Relaxed structures from a DFT study of these cases:
- an O vacancy with added S near the interface of amorphous HfO2 on amorphous InGa3Zn2O8
- an O vacancy near the interface of amorphous HfO2 on amorphous InGa3Zn2O8

They can include metastable forms and reference structures, such as a clean host or a free molecule. Learned potentials proposed many of the starting structures, and made any amorphous part.

A periodic cell (Ga30Hf40In10O159SZn20, charge +4), relaxed in HSE06:
260
Lattice="11 0 0 0 11 0 0 0 25.96" pbc="T T T"
Ga 0.906 4.916 0.192
O 0.645 1.421 0.489
Ga 1.867 9.379 0.59
O 4.447 10.96 0.657
O 4.572 5.756 0.754
O 0.641 8.033 0.803
O 3.511 8.476 0.929
Zn 4.864 1.875 0.969
O 10.309 5.873 0.966
In 9.724 2.443 1.069
O 7.765 9.953 1.339
O 1.875 5.598 1.671
O 7.29 5.873 1.721
Zn 7.335 0.833 1.768
Zn 7.183 7.969 1.79
In 9.828 9.851 1.909
Zn 5.776 4.595 2.043
O 1.033 10.367 1.972
O 3.226 1.98 2.106
Ga 4.605 9.787 2.114
Ga 1.443 1.33 2.199
O 6.259 2.64 2.171
Zn 2.724 3.859 2.34
Ga 0.517 6.831 2.302
In 3.502 6.826 2.436
O 9.172 7.844 2.402
O 9.409 0.884 2.505
O 0.851 3.145 2.585
O 8.949 3.68 2.567
Ga 8.982 5.549 2.572
O 5.341 8.101 2.833
O 5.849 0.069 3.047
O 1.719 7.895 3.228
O 4.189 4.803 3.304
O 3.404 10.204 3.452
O 10.654 5.783 3.579
Zn 4.118 1.058 3.67
Zn 7.564 2.89 3.656
Ga 1.581 9.728 3.738
O 1.215 0.766 4.095
Ga 0.37 4.154 4.061
O 10.285 9.705 4.163
O 8.235 6.058 4.317
In 10.112 0.863 4.536
In 9.074 7.964 4.535
Ga 6.764 10.657 4.562
O 3.674 6.934 4.697
Ga 5.533 7.847 4.69
O 7.133 8.892 4.784
O 8.024 1.028 4.953
O 10.387 2.977 5.111
O 1.849 4.652 5.116
Ga 3.653 5.067 5.076
O 3.708 2.088 5.192
O 6.712 3.588 5.207
Ga 7.342 5.227 5.647
O 1.705 9.402 5.607
O 5.925 6.381 5.739
Ga 2.792 8.007 5.903
In 1.973 1.329 6.008
O 5.883 0.241 6.079
Zn 5.11 2.901 6.162
O 4.569 8.7 6.299
O 9.763 7.881 6.513
Zn 10.981 9.402 6.494
O 10.868 0.44 6.612
Ga 7.475 1.22 6.755
Ga 10.496 3.276 6.915
O 4.005 4.501 6.877
Zn 1.7 5.088 7.079
Ga 4.702 10.341 7.152
O 2.103 7.062 7.3
O 3.067 0.171 7.438
O 1.242 2.755 7.369
O 10.783 5.021 7.375
O 8.124 5.245 7.354
Zn 5.537 7.23 7.389
O 6.298 2.353 7.635
Ga 9.601 6.408 7.583
O 8.324 10.765 7.638
O 9.089 2.307 7.669
Ga 9.927 0.541 8.27
O 7.017 7.711 8.517
Ga 7.464 9.456 8.599
O 0.286 9.847 8.622
In 7.696 3.645 8.724
O 5.748 10.306 8.718
Ga 4.215 4.616 8.804
O 4.458 6.592 8.845
Ga 2.082 10.418 8.83
Ga 2.688 7.227 9.056
Zn 5.47 1.454 9.217
Zn 1.777 2.47 9.182
O 3.347 9.121 9.208
O 9.906 7.015 9.342
O 3.796 2.862 9.442
O 2.401 5.272 9.384
O 5.996 4.622 9.616
Ga 10.691 8.665 9.964
O 8.753 9.415 10.009
O 1.948 0.727 10.091
O 9.848 0.893 10.111
O 7.16 2.006 10.081
In 6.141 6.658 10.213
O 1.38 7.728 10.292
O 0.439 3.282 10.387
Ga 4.555 9.834 10.471
O 8.592 4.33 10.614
Ga 1.374 4.776 10.826
Ga 9.319 6.024 10.782
O 4.87 0.564 10.865
Ga 8.248 0.888 11.042
O 5.943 8.733 11.136
Zn 0.454 0.474 11.287
In 3.691 2.112 11.463
Zn 6.81 3.428 11.516
O 7.938 7.053 11.478
Ga 7.775 8.913 11.479
O 10.893 5.592 11.664
O 4.715 6.438 11.732
O 0.246 9.484 11.736
In 9.986 3.218 11.994
Ga 1.82 8.34 12.019
O 3.462 9.279 12.06
O 2.503 3.966 12.155
O 7.766 10.566 12.304
O 8.136 2.114 12.508
O 5.13 3.42 12.468
Ga 4.061 4.956 12.496
O 0.046 1.565 12.795
Zn 4.997 8.079 12.769
O 2.039 6.684 12.883
O 2.75 1.205 13.025
O 8.895 4.809 13.451
O 10.071 7.699 13.476
S 7.44 5.452 13.629
Hf 0.213 5.989 13.713
Zn 10.383 9.602 13.661
Zn 3.04 10.424 13.675
O 0.094 3.944 13.834
Hf 1.496 2.455 13.954
Hf 7.463 0.813 14.141
O 4.248 5.362 14.295
O 2.062 8.714 14.277
Zn 8.71 7.229 14.688
O 4.994 8.013 14.684
Hf 3.14 7.054 14.775
O 8.866 10.586 14.767
O 5.717 1.86 14.89
O 7.021 4.645 14.948
O 0.353 10.505 15.047
O 8.702 2.109 15.187
Hf 5.024 3.711 15.188
O 1.59 5.794 15.23
O 6.202 10.454 15.22
O 3.056 3.073 15.354
O 10.06 5.914 15.519
O 3.118 10.774 15.565
O 0.729 1.926 15.726
Hf 9.296 4.022 15.692
Hf 10.042 0.74 16.018
Hf 1.53 9.445 16.245
Hf 4.799 0.527 16.317
O 7.905 7.703 16.272
Hf 6.17 8.735 16.382
O 2.683 7.665 16.66
O 10.95 8.038 16.779
O 10.989 4.022 16.925
Hf 0.67 6.144 17.019
Hf 1.919 2.951 17.147
O 5.423 4.026 17.067
O 8.365 4.418 17.339
O 5.426 7.174 17.519
O 4.83 9.773 17.526
O 10.12 10.368 17.526
O 6.114 1.194 17.711
O 3.585 1.822 17.779
O 9.629 1.874 17.805
Hf 9.13 8.493 17.841
Hf 6.81 5.67 17.933
O 7.416 9.624 17.937
O 2.148 4.825 17.961
O 2.213 10.04 17.992
Hf 3.642 8.122 18.489
O 1.123 1.75 18.579
Hf 5.338 2.809 18.844
O 10.749 5.738 18.833
O 8.192 6.861 18.774
Hf 10.135 3.646 18.876
O 1.684 7.556 19.073
Hf 10.222 0.5 19.219
Hf 6.615 0.032 19.348
Hf 2.745 0.493 19.355
O 6.087 4.761 19.467
O 3.841 6.424 19.647
O 10.124 8.384 19.591
O 7.006 2.127 19.867
Hf 1.809 5.653 19.917
O 4.716 0.961 19.969
O 8.787 4.495 20.038
O 3.533 9.461 20.067
O 8.529 10.813 20.122
O 0.855 10.763 20.19
O 0.731 3.917 20.282
O 4.225 3.432 20.435
Hf 9.478 6.434 20.444
O 9.947 2.122 20.45
Hf 0.904 8.763 20.598
O 6.281 9.809 20.995
O 2.408 1.627 21.145
Hf 4.738 5.325 21.205
O 0.418 6.751 21.29
Hf 7.694 3.317 21.361
O 8.174 7.669 21.383
Hf 0.618 2.333 21.587
O 2.676 5.582 21.736
Hf 4.472 9.076 21.889
Hf 8.219 9.621 21.859
Hf 4.258 2.037 22.042
O 6.633 4.912 21.991
O 5.352 7.193 22.002
O 10.369 9.469 21.979
O 2.358 8.43 22.087
O 9.111 5.511 22.341
O 6.277 2.193 22.517
O 4.279 10.992 22.538
O 4.259 3.991 22.911
Hf 7.277 6.66 22.938
O 8.756 2.804 22.994
Hf 1.711 6.777 23.09
O 0.549 3.499 23.179
O 0.487 0.969 23.28
O 7.295 8.696 23.509
O 8.765 10.752 23.52
Hf 10.754 10.174 23.799
Hf 9.691 4.411 23.927
O 0.436 8.23 23.992
O 4.319 8.941 24.036
O 3.222 1.746 24.058
Hf 7.155 2.196 24.423
O 3.187 6.366 24.401
O 0.375 5.813 24.507
O 5.867 5.967 24.491
O 8.631 6.46 24.628
Hf 3.993 10.884 24.578
O 6.146 0.314 24.655
Hf 1.325 2.204 24.732
Hf 4.2 4.495 24.801
O 1.97 10.373 25.024
O 8.104 3.896 25.132
Hf 7.567 9.966 25.17
O 5.481 3.019 25.407
Hf 10.268 7.386 25.405
Hf 4.71 7.477 25.374
O 9.672 9.405 25.527
O 10.736 3.533 25.573
O 2.396 3.848 25.566
Zn 7.309 5.505 25.811
O 8.239 1.259 25.921
O 6.392 8.363 25.954

A periodic cell (Ga30Hf40In10O159SZn20, charge +3, net moment 1 μB), relaxed in HSE06:
260
Lattice="11 0 0 0 11 0 0 0 25.96" pbc="T T T"
Ga 0.925 4.816 0.271
O 0.681 1.321 0.361
Ga 1.9 9.332 0.575
O 4.381 0.001 0.667
O 4.603 5.728 0.738
O 0.688 7.979 0.785
O 3.566 8.468 0.912
Zn 4.836 1.904 1.02
O 10.338 5.822 0.979
In 9.743 2.482 1.074
O 7.749 9.98 1.33
Zn 7.335 0.872 1.731
O 1.916 5.535 1.714
O 7.27 5.9 1.706
Zn 7.166 7.995 1.798
In 9.837 9.881 1.828
O 1.085 10.37 1.917
Ga 1.449 1.342 2.09
Zn 5.797 4.619 2.11
Ga 4.582 9.808 2.113
O 3.207 2.062 2.169
O 6.276 2.662 2.183
O 0.652 3.104 2.315
Ga 0.585 6.804 2.291
O 9.148 7.837 2.314
O 9.389 0.914 2.446
In 3.536 6.826 2.453
O 8.945 3.757 2.558
Ga 8.962 5.637 2.555
Zn 2.728 3.878 2.707
O 5.31 8.123 2.865
O 5.827 0.099 3.009
O 1.775 7.904 3.167
O 4.312 4.987 3.389
O 3.392 10.215 3.461
O 10.645 5.842 3.568
Zn 4.102 1.052 3.692
Zn 7.605 2.924 3.664
Ga 1.552 9.723 3.7
Ga 0.238 4.118 3.827
O 1.206 0.854 4.009
O 10.348 9.738 3.973
O 8.213 6.146 4.29
In 10.123 0.884 4.46
In 9.109 8.042 4.452
Ga 6.799 10.734 4.505
O 1.959 4.331 4.556
Ga 5.527 7.953 4.717
O 7.159 8.975 4.701
O 8.057 1.092 4.892
O 3.566 7.018 4.866
O 10.308 3.048 4.988
Ga 3.505 5.169 5.128
O 3.755 2.057 5.239
O 6.726 3.647 5.192
Ga 7.28 5.319 5.598
O 1.678 9.463 5.564
O 5.943 6.548 5.78
In 1.922 1.443 5.911
O 5.941 0.381 6.006
Ga 2.862 8.208 6.047
Zn 5.108 3.021 6.149
O 9.791 8.056 6.394
O 4.65 8.855 6.351
O 10.855 0.455 6.517
Zn 0.056 9.465 6.628
Ga 7.488 1.36 6.705
Ga 10.42 3.612 6.729
O 4.052 4.614 6.811
Ga 4.771 10.551 7.107
O 1.027 2.806 7.221
O 10.569 5.367 7.179
O 7.946 5.426 7.34
O 3.068 0.223 7.351
O 9.033 2.531 7.43
Zn 5.812 7.426 7.455
O 6.316 2.461 7.645
Ga 9.12 6.86 7.588
O 2.139 7.585 7.623
O 8.307 10.995 7.759
Zn 1.149 5.949 7.879
Ga 9.919 0.92 8.054
O 7.496 7.998 8.234
O 0.494 9.869 8.639
In 7.647 3.732 8.741
Ga 4.226 4.752 8.695
O 5.707 10.624 8.722
Zn 1.912 2.693 8.827
Ga 7.395 9.738 8.844
Ga 2.232 10.522 8.817
O 4.622 6.825 8.886
Zn 5.425 1.666 9.198
O 3.815 2.956 9.165
O 10.175 7.26 9.182
Ga 2.947 7.552 9.33
O 2.447 5.582 9.364
O 5.949 4.713 9.528
O 3.445 9.367 9.581
O 10.074 1.295 9.834
O 9.259 4.39 9.823
O 1.935 0.899 9.948
Ga 0.047 8.707 9.964
O 7.336 2.039 10.254
In 6.189 6.624 10.316
O 8.562 9.959 10.398
O 1.237 3.36 10.519
Ga 9.607 6.041 10.463
O 1.536 7.793 10.632
O 6.215 8.825 10.588
Ga 4.778 10.043 10.757
O 4.725 0.946 10.942
Ga 8.555 0.782 11.024
Ga 1.818 5.118 11.107
O 8.14 6.93 11.052
Zn 0.533 0.42 11.174
In 10.35 3.131 11.246
In 3.058 2.194 11.272
O 10.984 5.497 11.542
Ga 7.818 8.706 11.575
O 3.318 4.209 11.685
O 0.035 9.531 11.74
Zn 6.137 2.071 11.867
O 5.232 6.513 12.139
O 10.025 1.08 12.313
S 8.189 3.874 12.319
O 7.234 0.508 12.443
Ga 1.072 8.03 12.529
O 4.357 9.578 12.485
Ga 4.629 4.919 12.691
O 2.07 0.992 12.771
O 2.034 6.344 12.821
O 5.399 3.314 13.119
O 0.555 3.534 13.188
Zn 5.521 8.192 13.223
O 7.497 8.436 13.318
O 10.487 7.424 13.388
Zn 10.131 10.375 13.403
O 8.022 3.067 13.619
Zn 3.049 10.369 13.583
Hf 0.17 5.483 13.701
O 1.956 8.642 14.083
Hf 1.063 1.952 14.293
Hf 7.015 0.521 14.419
Zn 8.741 7.303 14.38
O 4.034 5.137 14.472
O 9.387 5.286 14.589
Hf 3.04 6.925 14.719
O 8.741 10.481 14.753
O 0.346 0 15.008
O 4.867 7.739 14.996
O 5.244 1.544 15.059
O 10.347 2.395 15.307
Hf 5.027 3.555 15.273
O 1.368 5.774 15.276
O 5.949 10.156 15.357
O 2.421 2.649 15.486
O 2.922 10.595 15.5
Hf 8.681 3.672 15.598
O 7.906 1.725 15.75
O 6.723 4.445 15.86
Hf 9.646 0.705 16.132
O 7.959 7.445 16.21
Hf 1.311 9.478 16.288
Hf 4.531 0.246 16.511
Hf 6.195 8.469 16.476
O 2.579 7.616 16.634
O 10.883 7.841 16.671
O 4.395 3.529 17.149
O 0.449 4.031 17.124
Hf 0.951 6.135 17.25
Hf 2.249 3.092 17.443
O 8.798 4.383 17.419
O 10.351 10.242 17.437
O 6.032 0.995 17.738
Hf 7.056 5.552 17.721
O 5.479 6.979 17.651
O 4.827 9.522 17.675
Hf 9.192 8.338 17.802
O 3.492 1.412 17.923
O 9.532 1.733 17.909
O 7.526 9.531 17.858
O 2.144 9.95 17.959
O 2.455 5.042 18.164
Hf 3.661 7.95 18.503
O 1.086 1.752 18.586
Hf 5.317 2.615 18.849
Hf 10.284 3.544 18.782
O 8.294 6.758 18.758
O 10.85 5.701 18.924
O 6.321 4.372 19.013
O 1.699 7.463 19.074
Hf 10.277 0.388 19.231
Hf 6.657 10.911 19.364
Hf 2.754 0.326 19.482
O 10.191 8.339 19.559
O 7.059 1.916 19.883
O 3.901 6.441 19.883
O 4.742 0.869 20.077
O 8.961 4.371 20.098
Hf 1.837 5.606 20.089
O 3.469 9.357 20.077
O 8.583 10.673 20.097
O 0.875 3.832 20.264
O 0.886 10.691 20.256
O 10.009 1.993 20.464
O 4.353 3.428 20.473
Hf 9.517 6.337 20.455
Hf 0.928 8.687 20.64
O 6.302 9.711 21.007
O 2.462 1.593 21.142
Hf 7.732 3.215 21.273
O 8.197 7.615 21.348
Hf 4.713 5.286 21.392
O 0.445 6.709 21.35
Hf 0.649 2.264 21.569
O 6.691 4.888 21.813
O 2.666 5.487 21.906
Hf 4.479 8.997 21.911
Hf 8.27 9.547 21.866
O 10.407 9.401 21.995
Hf 4.307 1.968 22.062
O 5.389 7.145 22.112
O 2.378 8.364 22.135
O 9.148 5.525 22.374
O 6.301 2.142 22.515
O 4.282 10.918 22.536
Hf 7.331 6.615 22.936
O 8.747 2.797 22.967
O 4.32 3.94 22.985
O 0.528 3.464 23.137
O 0.536 0.913 23.242
Hf 1.708 6.742 23.2
O 7.382 8.631 23.523
O 8.811 10.708 23.518
Hf 10.796 10.136 23.822
Hf 9.707 4.372 23.923
O 3.244 1.686 24.037
O 0.406 8.178 24.015
O 4.369 8.9 24.037
Hf 7.164 2.174 24.417
O 5.91 5.914 24.477
O 3.215 6.351 24.453
O 0.389 5.765 24.56
Hf 3.996 10.837 24.583
O 6.151 0.271 24.654
Hf 1.341 2.193 24.68
O 8.645 6.404 24.653
Hf 4.218 4.465 24.885
O 1.99 10.254 24.964
O 8.123 3.853 25.139
Hf 7.595 9.96 25.169
O 5.495 2.976 25.427
Hf 10.264 7.332 25.448
Hf 4.767 7.441 25.374
O 10.75 3.483 25.54
O 2.399 3.81 25.525
O 9.706 9.393 25.564
Zn 7.318 5.451 25.824
O 8.261 1.232 25.883
O 6.428 8.356 25.947

A periodic cell (Ga30Hf40In10O159SZn20, charge +2), relaxed in HSE06:
260
Lattice="11 0 0 0 11 0 0 0 25.96" pbc="T T T"
Ga 0.933 4.837 0.235
O 0.692 1.328 0.372
Ga 1.891 9.327 0.568
O 4.599 5.732 0.735
O 4.374 10.994 0.667
O 0.695 7.958 0.78
O 3.554 8.462 0.911
Zn 4.822 1.897 1.019
O 10.328 5.821 0.972
In 9.776 2.455 1.092
O 7.735 9.976 1.333
Zn 7.327 0.867 1.722
O 1.903 5.508 1.71
O 7.263 5.876 1.707
Zn 7.155 7.974 1.798
In 9.818 9.864 1.845
O 1.063 10.349 1.917
Ga 1.444 1.31 2.119
Zn 5.789 4.597 2.121
Ga 4.566 9.793 2.111
O 3.201 2.037 2.192
O 6.271 2.632 2.166
Ga 0.57 6.773 2.289
O 9.133 7.82 2.315
O 0.64 3.053 2.373
O 9.379 0.892 2.472
Ga 8.959 5.594 2.547
In 3.52 6.798 2.451
O 8.928 3.72 2.553
Zn 2.705 3.856 2.722
O 5.284 8.098 2.865
O 5.808 0.075 3.02
O 1.757 7.875 3.165
O 4.298 4.966 3.391
O 3.372 10.181 3.459
O 10.64 5.795 3.564
Zn 4.079 1.021 3.717
Zn 7.604 2.861 3.656
Ga 1.533 9.689 3.706
Ga 0.24 4.08 3.888
O 1.199 0.781 4.037
O 10.33 9.689 3.987
O 8.211 6.095 4.28
In 10.115 0.84 4.494
In 9.088 7.996 4.457
Ga 6.781 10.689 4.506
O 1.97 4.298 4.571
Ga 5.493 7.924 4.715
O 7.138 8.923 4.691
O 8.05 1.022 4.936
O 3.509 6.972 4.892
O 10.293 2.986 5.016
O 6.639 3.596 5.112
Ga 3.51 5.13 5.162
O 3.728 1.936 5.315
Ga 7.232 5.239 5.531
O 1.655 9.423 5.577
O 5.904 6.472 5.713
O 5.939 0.273 6.035
In 1.917 1.238 5.988
Ga 2.813 8.147 6.09
Zn 5.093 2.938 6.172
O 9.744 7.973 6.413
O 4.624 8.761 6.363
O 10.813 0.373 6.544
Zn 0.021 9.388 6.64
Ga 7.506 1.194 6.772
Ga 10.466 3.453 6.782
O 4.106 4.581 6.846
O 10.536 5.233 7.148
Ga 4.776 10.444 7.149
O 1.071 2.668 7.261
O 7.897 5.28 7.276
O 3.057 0.062 7.43
Zn 5.693 7.263 7.42
O 9.096 2.353 7.518
O 6.34 2.381 7.615
Ga 9.095 6.694 7.554
O 2.074 7.59 7.681
O 8.308 10.837 7.832
Zn 0.916 6.047 8.076
Ga 9.94 0.692 8.206
O 7.393 7.736 8.228
In 7.72 3.664 8.654
O 0.382 9.94 8.667
O 5.757 10.493 8.706
Ga 4.184 4.738 8.755
Zn 1.918 2.64 8.894
O 4.573 6.687 8.923
Ga 7.426 9.482 8.86
Ga 2.201 10.406 8.922
O 10.217 7.044 9.095
Zn 5.443 1.583 9.201
O 3.835 2.956 9.188
O 2.341 5.592 9.445
Ga 2.839 7.495 9.414
O 6.021 4.628 9.742
O 3.45 9.261 9.678
O 9.26 4.243 9.9
O 1.954 0.851 9.986
Ga 10.7 8.773 9.969
O 9.887 1.143 10.057
O 8.902 9.353 10.115
O 7.184 2.139 10.164
In 6.237 6.68 10.299
Ga 9.562 5.942 10.468
O 1.226 3.281 10.57
O 1.316 7.908 10.583
O 6.353 8.857 10.551
Ga 4.846 10.017 10.763
O 4.778 0.864 10.874
Ga 8.295 0.979 11.04
O 8.139 6.827 11.129
Zn 0.58 0.441 11.231
Ga 1.774 5.027 11.176
In 3.203 2.128 11.318
Zn 6.392 3.468 11.393
In 10.389 3.171 11.462
O 10.938 5.444 11.579
Ga 7.934 8.744 11.648
O 3.349 4.192 11.654
O 10.994 9.648 11.816
O 5.093 6.649 12.042
O 7.859 10.643 12.214
Ga 1.037 8.135 12.481
O 10.583 1.314 12.646
O 4.575 9.668 12.554
O 7.84 1.967 12.725
Ga 4.444 5.125 12.729
O 2.06 6.398 12.777
O 2.345 1.04 12.889
S 8.324 3.547 12.886
O 5.506 3.651 13.071
O 0.769 3.693 13.243
Zn 5.585 8.165 13.244
Zn 9.878 10.498 13.196
O 10.516 7.471 13.367
O 7.513 8.249 13.355
Zn 3.186 10.398 13.623
Hf 0.239 5.578 13.733
O 2 8.723 14.009
Hf 7.059 0.554 14.179
Hf 1.047 1.949 14.207
Zn 8.779 7.301 14.426
O 3.987 5.245 14.528
O 9.461 5.401 14.655
Hf 3.046 7.072 14.741
O 8.74 10.539 14.748
O 5.277 1.628 14.889
O 4.885 7.831 15.026
O 0.403 0.126 15.199
Hf 5.081 3.646 15.189
O 10.342 2.507 15.289
O 1.409 5.908 15.307
O 6.035 10.286 15.351
O 7.892 1.842 15.466
O 2.416 2.639 15.486
Hf 8.726 3.777 15.574
O 3.013 10.546 15.572
O 6.758 4.54 15.807
Hf 9.632 0.797 16.086
O 7.955 7.507 16.269
Hf 1.304 9.59 16.316
Hf 4.604 0.405 16.429
Hf 6.204 8.593 16.485
O 2.607 7.712 16.662
O 10.899 7.925 16.698
O 4.438 3.538 17.072
O 0.463 4.12 17.114
Hf 0.985 6.221 17.27
Hf 2.259 3.134 17.382
O 8.807 4.459 17.404
O 10.246 10.317 17.456
O 6.072 1.089 17.714
Hf 7.079 5.657 17.69
O 5.492 7.089 17.667
O 4.819 9.644 17.668
Hf 9.194 8.414 17.814
O 3.492 1.464 17.92
O 9.487 1.817 17.872
O 7.507 9.594 17.895
O 2.037 10.022 18.035
O 2.484 5.081 18.165
Hf 3.696 8.023 18.498
O 1.047 1.834 18.579
Hf 5.329 2.697 18.821
Hf 10.305 3.61 18.757
O 8.309 6.817 18.782
O 10.873 5.756 18.933
O 6.299 4.464 18.955
O 1.727 7.504 19.077
Hf 10.268 0.47 19.203
Hf 6.651 10.974 19.357
Hf 2.756 0.387 19.473
O 10.211 8.391 19.568
O 7.06 1.992 19.872
O 3.929 6.506 19.888
O 4.758 0.92 20.065
O 8.963 4.429 20.075
Hf 1.86 5.644 20.083
O 3.461 9.421 20.083
O 8.583 10.74 20.109
O 0.867 3.887 20.293
O 0.858 10.791 20.293
O 9.978 2.069 20.457
O 4.369 3.476 20.461
Hf 9.539 6.378 20.455
Hf 0.948 8.759 20.614
O 6.307 9.746 20.995
O 2.478 1.649 21.137
Hf 7.783 3.244 21.265
O 0.47 6.766 21.346
Hf 4.736 5.326 21.375
O 8.218 7.647 21.362
Hf 0.646 2.284 21.551
O 6.713 4.914 21.801
O 2.691 5.531 21.901
Hf 4.488 9.03 21.905
Hf 8.276 9.584 21.855
Hf 4.331 2.003 22.044
O 10.413 9.43 21.999
O 5.408 7.178 22.116
O 2.386 8.413 22.136
O 9.166 5.538 22.375
O 6.324 2.165 22.513
O 4.298 10.948 22.533
Hf 7.342 6.637 22.933
O 8.773 2.799 22.971
O 4.335 3.963 22.971
O 0.535 3.467 23.139
O 0.541 0.926 23.239
Hf 1.713 6.784 23.181
O 7.382 8.657 23.52
O 8.809 10.73 23.524
Hf 10.794 10.156 23.82
Hf 9.716 4.378 23.92
O 3.249 1.703 24.038
O 0.406 8.198 24.02
O 4.374 8.92 24.035
Hf 7.175 2.183 24.415
O 3.209 6.367 24.45
O 0.392 5.782 24.547
O 5.905 5.927 24.471
Hf 3.999 10.856 24.579
O 6.153 0.284 24.664
Hf 1.346 2.197 24.677
O 8.639 6.425 24.655
Hf 4.224 4.473 24.873
O 1.992 10.267 24.966
O 8.113 3.873 25.116
Hf 7.593 9.964 25.168
O 5.492 2.981 25.425
Hf 10.261 7.344 25.444
Hf 4.758 7.449 25.369
O 10.753 3.49 25.548
O 2.403 3.821 25.511
O 9.702 9.399 25.571
Zn 7.307 5.461 25.818
O 8.274 1.243 25.887
O 6.427 8.351 25.948
